Relaxed surfaces of KGaSe2 (I4/mcm)

Miller indices refer to the conventional cell with roughly a = 8.0 Å, c = 6.2 Å. A slab's termination, or an adsorbate's site, needn't be the most stable one. Unless it was free, the lattice is the bulk crystal's, which may come from another functional.

A (110) slab (6 Ga, 6 K and 12 Se atoms), relaxed in r2SCAN:
24
Lattice="6.5094 0 0 3.2547 5.6925 0 0 0 32.6376" pbc="T T F"
K 1.627 0 8.138
Se 6.509 2.846 8.778
Se 3.245 1.043 10.641
Ga 4.887 2.822 10.622
Ga 8.132 2.871 10.622
Se 3.264 4.649 10.641
Se 6.509 2.846 12.434
K 1.627 0 13.472
K 4.882 0 13.477
Se 3.255 2.846 14.501
Se 6.509 1.03 16.319
Ga 1.628 2.846 16.319
Ga 4.881 2.847 16.319
Se 6.51 4.663 16.319
Se 3.255 2.846 18.137
K 1.627 0 19.166
K 4.882 0 19.161
Se 6.509 2.846 20.204
Se 3.245 1.043 21.996
Ga 4.887 2.822 22.015
Ga 8.132 2.871 22.015
Se 3.264 4.649 21.996
Se 6.509 2.846 23.86
K 1.627 0 24.499

A (110) slab (6 Ga, 6 K and 12 Se atoms), relaxed in r2SCAN with the first 11 atoms held:
24
Lattice="6.5094 0 0 3.2547 5.6925 0 0 0 31.6092" pbc="T T F"
Se 6.509 2.846 12.444
K 1.627 0 13.473
K 4.882 0 13.473
Se 3.255 2.846 14.501
Se 6.509 1.028 16.319
Ga 1.627 2.846 16.319
Ga 4.882 2.846 16.319
Se 6.509 4.664 16.319
Se 3.255 2.846 18.137
K 1.627 0 19.165
K 4.882 0 19.165
K 1.627 0 7.991
K 4.882 0 7.991
Se 6.509 2.846 8.705
Se 3.255 1.028 10.59
Ga 4.9 2.846 10.64
Ga 8.119 2.846 10.64
Se 3.255 4.665 10.59
Se 6.509 2.846 20.043
Se 3.255 1.05 21.908
Ga 4.893 2.846 21.928
Ga 8.126 2.846 21.928
Se 3.255 4.642 21.908
Se 6.509 2.846 23.685

A (301) slab (10 Ga, 10 K and 20 Se atoms), relaxed in r2SCAN:
40
Lattice="8.0505 0 0 4.0252 10.5612 0 0 0 27.8605" pbc="T T F"
K 3.763 6.364 7.525
Se 5.393 0.626 7.738
Se 8.925 7.034 8.563
Ga 8.577 9.243 8.773
Se 2.756 3.564 8.989
K 8.137 1.021 9.537
Ga 4.102 1.63 9.544
Se 6.918 10.176 10.204
Se 5.325 6.53 10.295
K 8.106 4.48 10.763
Ga 4.03 4.551 10.851
Se 5.395 2.597 11.351
Se 10.743 9.493 11.553
K 8.047 7.493 12.034
Ga 4.009 7.527 12.078
Se 2.72 5.529 12.647
Se 1.279 1.935 12.717
Ga 12.054 10.522 13.341
K 8.057 10.526 13.352
Se 5.301 8.534 13.887
Se 6.775 4.977 13.974
K 4.018 2.985 14.509
Ga 8.072 2.989 14.519
Se 6.772 1.015 15.144
Se 9.355 7.982 15.214
K 4.028 6.018 15.827
Ga 8.067 5.984 15.783
Se 9.384 4.017 16.308
Se 2.656 0.353 16.509
Ga 8.046 8.96 17.01
K 3.97 9.031 17.097
Se 6.751 6.981 17.565
Se 5.157 3.335 17.656
Ga 3.949 1.32 18.316
K 7.964 1.929 18.324
Se 9.32 9.947 18.872
Ga 3.499 4.268 19.088
Se 3.15 6.477 19.298
Se 2.658 2.323 20.123
K 8.313 7.146 20.335
